Relaxed crystal structures

Na2HfSi2O7 (P-1), relaxed in r2SCAN:
{"group": "P-1", "cell": {"a": 5.43, "b": 6.558, "c": 8.839, "alpha": 70.98, "beta": 87.72, "gamma": 86.04}, "sites": [["Na", "2i", 0.2399, 0.3875, 0.1057], ["Na", "2i", 0.2604, 0.1539, 0.5072], ["Hf", "2i", 0.2783, 0.7925, 0.2725], ["Si", "2i", 0.1867, 0.5606, 0.6643], ["Si", "2i", 0.2737, 0.8516, 0.8549], ["O", "2i", 0.0363, 0.0092, 0.7863], ["O", "2i", 0.0978, 0.5062, 0.326], ["O", "2i", 0.2196, 0.6139, 0.8348], ["O", "2i", 0.2167, 0.7804, 0.5138], ["O", "2i", 0.3218, 0.7849, 0.0438], ["O", "2i", 0.3879, 0.3713, 0.6627], ["O", "2i", 0.4738, 0.0701, 0.2463]]}
